Relaxed structures: Al0.125Ga0.875As0.5Sb0.5/InP on InP(001)

Each layer is strained to the substrate's lattice, and an alloy is one quasirandom cell.

A superlattice of the two layers (Al3As14Ga21In24P24Sb10), relaxed in r2SCAN:
96
Lattice="8.3226 0 0 0 8.3226 0 0 0 35.2938" pbc="T T T"
Al 8.313 -0.001 0.832
Ga 4.232 4.189 0.762
Ga 8.242 4.157 0.796
Ga 4.169 8.298 0.819
As 6.221 4.175 2.212
As 2.09 8.304 2.202
As 6.231 8.311 2.201
Sb 2.092 4.168 2.269
Ga 6.173 2.073 3.557
Ga 6.234 6.254 3.614
Ga 2.173 1.951 3.666
Ga 2.084 6.359 3.723
As 4.204 2.04 5.048
Sb 8.302 2.05 5.106
As 4.192 6.275 5.051
As 8.287 6.288 5.056
Ga 4.168 4.158 6.374
Ga 8.321 4.289 6.49
Ga 4.253 8.316 6.484
Ga 8.211 8.209 6.6
Sb 2.12 4.204 8.017
Sb 6.206 4.187 8.014
Sb 2.106 8.286 8.032
As 6.195 8.275 8.011
Ga 6.238 1.961 9.43
Ga 2.077 2.087 9.549
Al 6.128 6.354 9.549
Ga 2.203 6.244 9.667
Sb 8.279 2.036 11.076
Sb 4.198 2.057 11.069
As 4.209 6.287 11.09
Sb 8.298 6.278 11.08
Ga 4.276 4.273 12.505
Ga 8.195 4.16 12.6
Ga 4.167 8.231 12.617
Al 0.005 8.313 12.747
Sb 2.109 4.181 13.994
As 6.201 4.195 14.044
As 2.126 8.279 14.058
As 6.206 8.291 14.052
Ga 2.214 1.991 15.442
Ga 6.131 2.078 15.383
Ga 6.235 6.248 15.491
Ga 2.084 6.305 15.55
Sb 8.319 2.068 16.837
As 4.186 2.064 16.889
As 4.174 6.254 16.888
As 8.308 6.262 16.887
In 0.004 4.234 18.544
In 4.162 4.168 18.477
In 4.184 8.313 18.506
In 8.303 8.257 18.577
P 2.1 4.177 19.997
P 6.227 4.175 19.997
P 2.1 8.31 20
P 6.225 8.309 20.039
In 2.082 2.082 21.473
In 6.242 2.091 21.485
In 2.102 6.243 21.502
In 6.224 6.231 21.514
P 0.004 2.084 22.961
P 4.159 2.085 22.967
P 0.004 6.24 22.966
P 4.159 6.24 23.003
In 0 0.002 24.448
In 4.161 0.01 24.461
In 0.001 4.161 24.452
In 4.16 4.153 24.466
P 2.078 0.003 25.937
P 6.245 0.003 25.938
P 2.077 4.16 25.937
P 6.245 4.16 25.939
In 2.079 2.083 27.419
In 6.242 2.082 27.424
In 2.079 6.241 27.416
In 6.242 6.243 27.421
P 0.003 2.085 28.899
P 4.157 2.084 28.902
P 0.002 6.24 28.901
P 4.157 6.24 28.901
In 0.01 0.004 30.373
In 4.148 0 30.379
In 0 4.159 30.387
In 4.159 4.162 30.392
P 6.244 0.005 31.832
P 2.075 0.005 31.876
P 2.076 4.158 31.876
P 6.244 4.157 31.87
In 6.237 2.061 33.336
In 6.255 6.262 33.317
In 2.08 2.083 33.371
In 2.066 6.24 33.352
P 4.175 2.07 34.848
P 4.178 6.256 34.804
P 8.302 2.066 34.854
P 8.304 6.253 34.854
